Relaxed structures from a DFT study of randomly placed Ge atoms on Si sites in TiSi2 (Fddd); 11.9 per 100 lattice sites, or 18% of the Si sites

They can include metastable forms, forms that only their symmetry keeps from distorting, and reference structures, such as a clean host or a free molecule. Many lattices were held, and may come from another functional. Learned potentials proposed many of the starting structures, and made any amorphous part.

A periodic cell (25 Ge, 115 Si and 70 Ti atoms), relaxed in PBEsol with the lattice free:
210
Lattice="-4.7995 -12.3616 4.2662 4.8072 4.1283 12.8295 -12.0109 8.2493 4.2762" pbc="T T T"
Si -1.191 -3.389 2.131
Ti -3.606 -2.041 2.136
Si -3.608 0.692 2.126
Si -1.243 -0.689 2.167
Si -2.437 -6.879 4.232
Ti 0 0.003 4.243
Si -2.43 1.362 4.232
Si -4.797 -10.978 4.272
Ti -4.805 -8.238 4.269
Si -4.848 -5.495 4.312
Ti -7.209 -4.139 4.272
Ti -2.395 -4.113 4.289
Si -4.788 -2.788 4.276
Ge -7.197 -1.354 4.273
Si -2.416 -1.347 4.281
Ti -4.793 0.008 4.265
Si -7.172 1.397 4.307
Si -9.607 2.747 4.27
Si -4.788 2.754 4.265
Ti -7.201 4.132 4.265
Ge -9.578 5.49 4.29
Ti -5.991 -10.301 6.401
Si -3.631 -8.963 6.421
Ge -8.392 -8.921 6.389
Si -10.82 -7.499 6.397
Si -5.983 -7.511 6.407
Ti -8.407 -6.159 6.4
Ti -3.609 -6.175 6.407
Si -10.792 -4.825 6.393
Si -6.009 -4.809 6.41
Si -1.234 -4.821 6.426
Si -8.396 -3.409 6.411
Si -3.614 -3.417 6.403
Ti -10.798 -2.059 6.409
Ti -5.998 -2.066 6.424
Ti -1.224 -2.073 6.407
Ge -13.21 -0.695 6.408
Si -8.435 -0.698 6.442
Si -3.633 -0.731 6.413
Si -10.799 0.729 6.402
Si -6.003 0.672 6.407
Ge -1.221 0.716 6.398
Ti -13.188 2.079 6.419
Ti -8.422 2.058 6.403
Ti -3.596 2.061 6.405
Ti 1.209 2.075 6.419
Si -10.811 3.419 6.416
Ge -5.975 3.44 6.394
Si -1.22 3.431 6.429
Si -8.395 4.84 6.442
Si -3.573 4.832 6.423
Ti -10.811 6.194 6.437
Ti -6.019 6.196 6.403
Si -9.596 -6.89 8.54
Si -4.816 -6.881 8.521
Si -7.174 -5.488 8.503
Si -11.973 -5.44 8.526
Ti -14.4 -4.088 8.539
Ti -9.613 -4.111 8.523
Ti -4.803 -4.119 8.541
Ti -0.002 -4.124 8.55
Si -12.009 -2.759 8.542
Si -7.21 -2.769 8.541
Si -2.44 -2.762 8.509
Si -4.81 -1.35 8.548
Ti -11.995 0.007 8.544
Ti -7.196 -0.025 8.534
Ti -2.405 -0.009 8.545
Si -9.666 1.35 8.514
Si -4.807 1.341 8.519
Ti -9.613 4.129 8.544
Si -12.044 5.495 8.522
Si -9.571 6.894 8.515
Si -4.811 -9.585 8.552
Ti -7.192 -8.234 8.554
Ti -2.401 -8.247 8.551
Si -2.417 -5.466 8.56
Si -9.609 -1.355 8.551
Si -0.027 -1.356 8.566
Si -14.44 -1.345 8.58
Si 0.018 1.367 8.578
Ge -7.23 2.74 8.577
Si -12.022 2.789 8.56
Si -2.404 2.774 8.556
Si 2.377 2.805 8.562
Ti -4.782 4.113 8.564
Ti -0.005 4.118 8.574
Si -7.221 5.492 8.554
Si -2.37 5.455 8.565
Ge -8.384 -4.8 10.65
Ge -3.597 -7.533 10.695
Ti -6.001 -6.171 10.676
Ti -1.201 -6.182 10.692
Si -13.196 -4.815 10.667
Si -3.631 -4.812 10.696
Si -15.607 -3.401 10.674
Si -10.823 -3.388 10.673
Si -6.002 -3.395 10.654
Ge -1.217 -3.417 10.681
Ti -13.208 -2.069 10.682
Ti -8.4 -2.054 10.682
Ti -3.601 -2.054 10.667
Ti 1.194 -2.055 10.679
Si -10.809 -0.739 10.688
Si -6.001 -0.736 10.688
Si -1.174 -0.678 10.679
Ge -13.223 0.7 10.672
Ge -8.407 0.703 10.67
Ge -3.593 0.715 10.687
Si 1.186 0.739 10.685
Ti -10.809 2.056 10.688
Ti -5.983 2.081 10.701
Ti -1.188 2.088 10.695
Si 1.206 3.435 10.701
Si -8.415 3.454 10.724
Si -3.592 3.457 10.693
Ge -10.819 4.809 10.686
Si -5.999 4.842 10.683
Si -1.186 4.848 10.699
Ti -8.394 6.194 10.687
Ti -3.584 6.192 10.705
Ge -10.796 7.559 10.672
Si -6.027 7.568 10.718
Si -8.415 8.971 10.659
Ge -9.622 -5.489 12.847
Si -4.804 -5.499 12.829
Si 0.015 -5.465 12.822
Ti -12.012 -4.102 12.816
Ti -7.191 -4.112 12.826
Ti -2.397 -4.124 12.84
Si -14.419 -2.757 12.81
Ge -4.787 -2.752 12.828
Si -0.005 -2.773 12.847
Si -9.602 -2.735 12.812
Si -12.012 -1.337 12.819
Si -7.219 -1.321 12.825
Si -2.369 -1.318 12.813
Ti -9.606 0.009 12.823
Ti -4.795 0.02 12.825
Ti -0.013 0.023 12.817
Si -12.015 1.383 12.826
Si -7.202 1.389 12.822
Si 2.379 1.376 12.823
Si -9.607 2.78 12.827
Si -4.79 2.793 12.827
Si 0.018 2.788 12.817
Ti -7.195 4.13 12.827
Ti -2.385 4.132 12.813
Ti 2.395 4.143 12.833
Si -4.812 5.489 12.797
Si 0.002 5.487 12.832
Si -7.17 6.845 12.792
Si -2.392 6.906 12.834
Ti -4.786 8.246 12.831
Ti -9.62 8.26 12.819
Ge -7.202 9.623 12.829
Si -2.364 -6.869 12.865
Si -2.371 1.381 12.853
Si -9.579 5.49 12.856
Ti -10.795 -2.065 14.94
Si -1.146 3.421 14.926
Ge -8.374 7.576 14.93
Si -1.187 -7.519 14.977
Ti -3.598 -6.169 14.965
Si -5.999 -4.827 14.959
Si -1.185 -4.823 14.957
Si -8.399 -3.407 14.955
Si -3.566 -3.422 14.996
Si 1.179 -3.429 14.952
Ti -6.008 -2.072 14.97
Ti -1.211 -2.061 14.971
Si -13.204 -0.733 14.966
Si -8.4 -0.737 14.959
Si -3.574 -0.727 14.954
Ge 1.169 -0.669 15.002
Ge -10.802 0.703 14.977
Ge -5.998 0.698 14.968
Si -1.222 0.741 14.969
Ti -8.406 2.074 14.964
Ti -3.599 2.057 14.956
Si -10.786 3.439 14.954
Si -6.008 3.437 14.96
Si -8.395 4.809 14.965
Ge -3.588 4.832 14.97
Ti -5.995 6.194 14.957
Ti -1.196 6.198 14.972
Si -3.591 7.569 14.967
Si -5.967 8.968 14.973
Ti -8.421 10.342 14.967
Si -2.361 -5.474 17.062
Ti -4.808 -4.108 17.083
Si -7.201 -2.766 17.091
Si -2.4 -2.767 17.11
Si -9.58 -1.327 17.084
Si -4.796 -1.347 17.089
Ti -12.017 0.029 17.12
Ti -7.206 0.001 17.111
Si -4.785 1.343 17.132
Si -9.566 1.372 17.14
Si -7.169 2.764 17.071
Ti -9.608 4.115 17.085
Ti -4.81 4.124 17.117
Si -7.177 5.455 17.099
Ge -9.604 6.868 17.104
Ti -7.193 8.241 17.112
Ge -7.221 11.038 17.113
Ti -8.385 -2.04 19.217
Si -10.769 -0.681 19.206
Si -8.385 0.691 19.245
Ti -10.811 2.068 19.244

A periodic cell (25 Ge, 115 Si and 70 Ti atoms), relaxed in PBEsol with the lattice free:
210
Lattice="-12.005 -4.1236 -0.0027 2.4031 -12.3715 8.5548 -2.3968 8.2433 12.824" pbc="T T T"
Ti -10.787 -6.214 2.141
Si -8.398 -4.904 2.137
Ge -6.038 -3.449 2.098
Ge -1.182 -3.429 2.142
Ti -8.383 -2.057 2.141
Ti -3.586 -2.055 2.126
Si -1.182 -0.686 2.11
Ge -10.757 -3.463 2.157
Si -6.034 -0.657 2.184
Si 0.047 -5.486 4.237
Ti -9.6 -8.25 4.281
Ti -4.826 -8.24 4.3
Si -7.211 -6.904 4.283
Si -2.371 -6.855 4.315
Si -9.602 -5.475 4.283
Si -4.818 -5.509 4.285
Ti -11.995 -4.122 4.287
Ti -7.219 -4.138 4.286
Ti -2.398 -4.146 4.268
Si -9.564 -2.754 4.308
Si 0.06 -2.783 4.326
Ge -4.83 -2.747 4.267
Si -11.998 -1.381 4.277
Si -7.237 -1.324 4.297
Ge -2.375 -1.349 4.287
Ti -4.809 0.029 4.29
Si -2.406 1.381 4.284
Ge -8.414 -11.688 6.377
Ti -10.798 -10.313 6.403
Ti -5.991 -10.289 6.417
Ti -1.193 -10.305 6.426
Si 1.17 -8.984 6.408
Si -8.403 -8.919 6.425
Si -3.62 -8.945 6.44
Si -1.201 -7.58 6.409
Si -10.759 -7.518 6.441
Si -6.014 -7.53 6.423
Ti -8.404 -6.176 6.422
Ti -3.615 -6.207 6.419
Si -6.027 -4.852 6.429
Si -10.797 -4.833 6.416
Ge -1.167 -4.838 6.413
Si -8.42 -3.43 6.4
Ti -10.792 -2.066 6.416
Ti -6.017 -2.043 6.42
Ti -1.177 -2.049 6.445
Si -8.409 -0.708 6.432
Si -3.633 -0.66 6.446
Si -10.768 0.73 6.441
Si -6.024 0.707 6.41
Si -1.194 0.684 6.416
Ti -3.616 2.051 6.414
Ge -1.182 3.424 6.425
Ge -3.597 -3.422 6.452
Ge -9.638 -15.13 8.523
Ge -7.152 -13.756 8.497
Ti -9.639 -12.347 8.529
Si -9.628 -9.569 8.55
Si -0.041 -6.871 8.511
Si -11.998 -2.78 8.545
Ti -2.382 -0.014 8.536
Si -4.849 1.365 8.509
Ge -2.444 -13.75 8.581
Ti -4.794 -12.36 8.559
Ti 0.002 -12.37 8.558
Ge -7.181 -10.958 8.586
Si -2.4 -10.982 8.566
Si -4.779 -9.566 8.561
Si -0.039 -9.562 8.569
Ti -7.202 -8.223 8.56
Ti -2.407 -8.234 8.552
Si -9.591 -6.885 8.566
Si -4.816 -6.889 8.553
Si -11.982 -5.471 8.555
Si -7.212 -5.503 8.562
Si -2.442 -5.48 8.578
Ti -9.607 -4.127 8.552
Ti -4.807 -4.132 8.581
Ti 0.007 -4.11 8.571
Ge -7.203 -2.762 8.562
Si -2.362 -2.755 8.601
Si -9.622 -1.339 8.561
Si -4.787 -1.34 8.562
Ti -11.976 -0.005 8.575
Ti -7.204 0.01 8.553
Si -9.59 1.353 8.559
Si -2.433 2.716 8.585
Si -7.219 2.771 8.559
Ti -4.816 4.106 8.559
Ge -8.394 -13.032 10.698
Si -1.202 -11.653 10.699
Si -5.952 -11.635 10.741
Ti -8.404 -10.26 10.712
Ti -3.604 -10.297 10.702
Ti 1.17 -10.307 10.707
Si -1.246 -8.967 10.701
Si -10.773 -8.89 10.667
Si -6.001 -8.942 10.693
Si -8.39 -7.514 10.697
Si -3.626 -7.539 10.675
Ge 1.175 -7.509 10.687
Ti -10.797 -6.171 10.69
Ti -6.004 -6.18 10.687
Ti -1.222 -6.175 10.673
Si -8.4 -4.83 10.688
Si -3.603 -4.832 10.7
Si -10.796 -3.413 10.684
Si -5.979 -3.433 10.729
Si -1.189 -3.419 10.708
Ti -8.411 -2.062 10.702
Ti -3.604 -2.087 10.694
Si -10.781 -0.714 10.691
Si -6.037 -0.739 10.692
Si -1.166 -0.725 10.68
Si -13.156 0.688 10.726
Si -8.406 0.7 10.684
Ge -3.626 0.675 10.653
Ti -10.797 2.055 10.687
Ti -6.013 2.056 10.681
Ti -1.171 2.067 10.679
Si -8.408 3.399 10.68
Si -3.599 3.442 10.694
Si -6.009 4.793 10.676
Ti -3.594 6.177 10.694
Si -4.796 -10.996 12.846
Si -7.186 -9.585 12.835
Si -2.418 -9.59 12.844
Ti -0.008 -8.266 12.816
Ti -9.584 -8.241 12.823
Ti -4.804 -8.244 12.827
Si -7.192 -6.891 12.825
Si -2.469 -6.89 12.774
Si -9.595 -5.475 12.82
Si -4.815 -5.475 12.823
Ge 0.002 -5.488 12.828
Ti -11.983 -4.133 12.819
Ti -7.201 -4.128 12.825
Ti -2.409 -4.127 12.829
Si -9.606 -2.781 12.813
Si -4.795 -2.777 12.825
Si 0.015 -2.741 12.824
Si -7.215 -1.365 12.831
Si -2.38 -1.397 12.804
Si -11.957 -1.347 12.813
Ti -9.594 -0.015 12.826
Ti -4.808 -0.028 12.817
Si -11.982 1.338 12.832
Si -7.228 1.343 12.791
Ge -2.368 1.366 12.845
Si -9.595 2.748 12.818
Si -4.816 2.77 12.828
Ti -11.979 4.076 12.802
Ti -7.191 4.088 12.803
Ti -2.38 4.121 12.814
Si -9.633 5.423 12.766
Si -4.805 5.453 12.792
Si -2.381 6.851 12.819
Ti -7.187 -12.362 12.855
Si -9.545 -11.022 12.871
Ge -1.251 -7.541 14.933
Si -10.798 -4.851 14.949
Si -6.001 -4.84 14.948
Si -8.437 -3.442 14.915
Ti -6.001 -2.092 14.93
Si -13.153 -0.737 14.942
Si -3.533 -0.723 14.911
Ti -10.774 -10.282 14.972
Ti -6.003 -10.304 14.974
Si -3.64 -8.975 14.975
Si -8.388 -8.948 14.957
Si -10.795 -7.533 14.953
Si -6.001 -7.534 14.962
Ti -8.401 -6.19 14.95
Ti -3.62 -6.177 14.952
Si -1.218 -4.777 14.985
Si -3.606 -3.416 14.957
Ti -10.792 -2.079 14.955
Ti -1.192 -2.061 14.951
Si -8.423 -0.748 14.973
Si -10.791 0.684 14.966
Ge -5.998 0.674 14.969
Si -1.15 0.676 14.985
Ti -8.411 2.027 14.962
Ti -3.593 2.043 14.981
Si -6.008 3.398 14.964
Si -9.559 -9.579 17.101
Ti -7.19 -8.258 17.096
Si -9.594 -6.899 17.076
Si -4.794 -6.916 17.088
Ge 0.041 -6.885 17.129
Si -12.004 -5.476 17.083
Si -7.182 -5.533 17.069
Si -2.391 -5.494 17.07
Ti -4.8 -4.151 17.079
Ti -9.601 -4.146 17.068
Ti 0.02 -4.113 17.094
Si -12.017 -2.76 17.065
Ge -7.225 -2.784 17.08
Si -2.38 -2.79 17.087
Ge -4.777 -1.354 17.084
Si -9.636 -1.342 17.11
Ti -2.387 -0.002 17.089
Si -10.793 -8.973 19.23
Si -8.412 -7.557 19.207
Ti -10.801 -6.209 19.193
Ti -6.008 -6.206 19.211
Si -8.324 -4.833 19.174
Ge -3.584 -4.826 19.214
Si -1.2 -3.424 19.2
Si -5.983 -3.394 19.262

A periodic cell (25 Ge, 115 Si and 70 Ti atoms), relaxed in PBEsol with the lattice free:
210
Lattice="-12.0075 0.0001 -4.2785 -2.4055 -12.3775 8.5688 -2.4066 8.2499 12.8502" pbc="T T T"
Ti -10.802 -2.067 -2.129
Si -8.435 -0.704 -2.101
Si -10.798 0.735 -2.13
Ge -11.981 -5.51 -0.026
Ti -9.592 -4.121 0.002
Si -12.013 -2.755 0.006
Si -7.207 -2.778 0.007
Si -9.613 -1.366 0.017
Si -4.806 -1.358 0.013
Ti -11.999 -0.016 0.021
Ti -7.199 -0.012 0.004
Ti -2.408 -0.002 -0.01
Si -9.586 1.319 0
Si -13.213 -7.573 2.138
Ti -10.793 -6.2 2.148
Si -8.405 -4.841 2.143
Si -10.788 -3.402 2.146
Si -6.019 -3.42 2.132
Ti -8.408 -2.08 2.147
Ti -3.617 -2.081 2.148
Si -6.011 -0.734 2.146
Ge -1.206 -0.707 2.148
Si -8.442 0.643 2.11
Si -13.239 0.692 2.123
Si -3.639 0.688 2.129
Ti -10.804 2.024 2.145
Ti -6.003 2.041 2.109
Ge -13.212 -4.827 2.157
Ti -13.204 -2.053 2.156
Si -10.817 -0.733 2.155
Si -13.22 3.382 2.154
Si -4.851 -2.774 4.244
Si -12.006 -9.607 4.266
Ti -9.626 -8.245 4.255
Si -12.012 -6.91 4.268
Ge -7.202 -6.896 4.283
Si -9.624 -5.462 4.28
Si -4.788 -5.456 4.282
Ti -12.001 -4.131 4.3
Ti -7.209 -4.118 4.28
Ti -2.418 -4.12 4.256
Si -9.611 -2.78 4.284
Si -12.011 -1.396 4.297
Si -7.221 -1.391 4.281
Si -2.44 -1.379 4.319
Ti -9.613 -0.027 4.29
Ti -4.804 -0.03 4.29
Ge -11.999 1.325 4.305
Ge -7.232 1.331 4.279
Si -2.41 1.303 4.269
Si -9.628 2.754 4.318
Ge -4.817 2.77 4.306
Ti -12.008 4.121 4.311
Si -8.408 -11.703 6.433
Ti -10.827 -10.32 6.424
Ti -5.999 -10.327 6.419
Si -13.178 -8.951 6.378
Si -3.593 -8.97 6.414
Ge -8.405 -8.944 6.408
Si -10.822 -7.51 6.402
Ti -13.2 -6.195 6.404
Ti -8.416 -6.171 6.437
Ti -3.615 -6.216 6.428
Si -6.031 -4.861 6.429
Si -10.782 -4.819 6.4
Si -13.179 -3.395 6.446
Si -8.432 -3.419 6.391
Ge -3.636 -3.412 6.421
Ti -10.806 -2.065 6.432
Ti -6.014 -2.06 6.406
Si -13.209 -0.715 6.436
Si -8.404 -0.728 6.432
Si -3.608 -0.685 6.431
Ti -3.61 2.029 6.433
Si -10.779 3.422 6.417
Si -5.955 -7.542 6.462
Si -10.768 0.691 6.476
Si -5.993 0.696 6.454
Ti -13.224 2.05 6.453
Ti -8.413 2.054 6.457
Si -6.061 3.389 6.482
Si -13.19 4.82 6.476
Si -8.368 4.828 6.486
Ti -10.82 6.162 6.454
Si -4.773 -9.627 8.521
Ti -11.996 -8.265 8.527
Si -14.468 -6.852 8.517
Si -7.205 -11.04 8.551
Si -2.398 -11.039 8.562
Ge -14.405 -9.621 8.556
Si -9.603 -9.644 8.552
Ti -7.208 -8.254 8.562
Ti -2.404 -8.258 8.554
Si -9.596 -6.929 8.562
Si -4.8 -6.906 8.578
Ge -12.007 -5.485 8.562
Si -7.21 -5.511 8.57
Si -2.414 -5.51 8.566
Ti -14.415 -4.101 8.592
Ti -9.608 -4.122 8.56
Ti -4.819 -4.134 8.576
Ge -7.212 -2.762 8.565
Si -2.378 -2.781 8.605
Si -12.001 -2.736 8.577
Si -14.418 -1.346 8.574
Si -9.632 -1.329 8.575
Si -4.792 -1.344 8.562
Ti -12.017 -0.011 8.577
Ti -7.214 0.013 8.574
Ti -2.416 -0.031 8.57
Si -14.443 1.33 8.574
Si -9.582 1.332 8.599
Si -4.838 1.328 8.579
Ge -12.003 2.743 8.575
Ge -2.448 2.744 8.596
Si -7.226 2.764 8.6
Ti -14.43 4.125 8.584
Ti -9.602 4.115 8.581
Ti -4.838 4.123 8.6
Si -12.025 5.489 8.589
Si -7.178 5.463 8.597
Ge -2.41 5.517 8.595
Si -14.406 6.873 8.563
Ge -9.604 6.895 8.581
Ti -3.604 -10.318 10.683
Ge -10.79 -8.968 10.712
Ge -5.978 -8.943 10.676
Si -3.582 -7.559 10.69
Ge -13.251 -7.536 10.673
Si -8.41 -7.499 10.702
Ti -10.777 -6.157 10.711
Ti -6.009 -6.168 10.709
Si -13.197 -4.757 10.711
Si -8.395 -4.814 10.702
Ge -3.6 -4.81 10.722
Si -10.792 -3.385 10.704
Si -6.002 -3.39 10.74
Ti -13.211 -2.046 10.708
Ti -8.417 -2.047 10.722
Ti -3.604 -2.044 10.713
Si -10.814 -0.701 10.713
Si -5.998 -0.699 10.701
Si -13.216 0.72 10.709
Si -8.397 0.717 10.721
Si -3.613 0.714 10.709
Ti -10.8 2.061 10.73
Ti -6.013 2.062 10.721
Si -8.415 3.415 10.726
Si -13.199 3.45 10.706
Si -10.802 4.845 10.718
Si -6.014 4.84 10.735
Ti -8.407 6.178 10.735
Ti -3.632 6.189 10.735
Si -6.02 7.533 10.716
Si -3.653 3.425 10.762
Ti -4.793 -8.236 12.842
Si -7.244 -6.84 12.815
Si -9.571 -5.43 12.841
Ti -11.985 -4.089 12.836
Si -14.444 -2.711 12.819
Si -7.173 -1.356 12.818
Ti -14.415 -0.006 12.849
Ti -9.614 0.009 12.833
Si -11.995 1.331 12.842
Ti -9.598 -8.222 12.881
Ge -11.96 -6.88 12.886
Si -4.857 -5.466 12.885
Ge -14.411 -5.443 12.863
Ti -7.208 -4.102 12.857
Si -9.602 -2.76 12.859
Si -4.8 -2.765 12.857
Si -12.011 -1.343 12.851
Ti -4.809 0.004 12.85
Si -7.208 1.349 12.853
Si -9.611 2.773 12.857
Si -4.828 2.766 12.864
Ti -7.215 4.124 12.859
Si -4.817 5.465 12.866
Ge -6.056 -7.561 14.968
Ti -8.423 -6.187 14.995
Ti -3.613 -6.169 14.966
Si -15.674 -4.835 15.034
Si -10.762 -4.841 14.961
Si -6.02 -4.796 15.007
Ge -13.219 -3.424 14.996
Si -8.407 -3.429 14.998
Si -3.619 -3.398 14.99
Ti -15.633 -2.07 14.986
Ti -10.817 -2.063 14.998
Ti -6.001 -2.059 14.99
Si -13.222 -0.685 14.98
Ge -8.399 -0.689 14.981
Si -3.608 -0.704 14.989
Si -10.85 0.718 14.954
Si -5.994 0.736 14.993
Ti -8.403 2.082 14.98
Ti -3.62 2.055 14.98
Si -6.014 3.415 14.988
Si -3.614 4.806 14.994
Si -7.239 -5.449 17.148
Ti -9.602 -4.125 17.139
Ti -4.821 -4.083 17.14
Si -7.203 -2.779 17.133
Si -9.599 -1.411 17.127
Si -4.816 -1.339 17.129
Ti -7.193 0 17.149
Si -4.826 1.331 17.132
Ti -14.432 -4.122 17.16
Si -11.989 -2.739 17.17
Si -6.023 -3.409 19.279
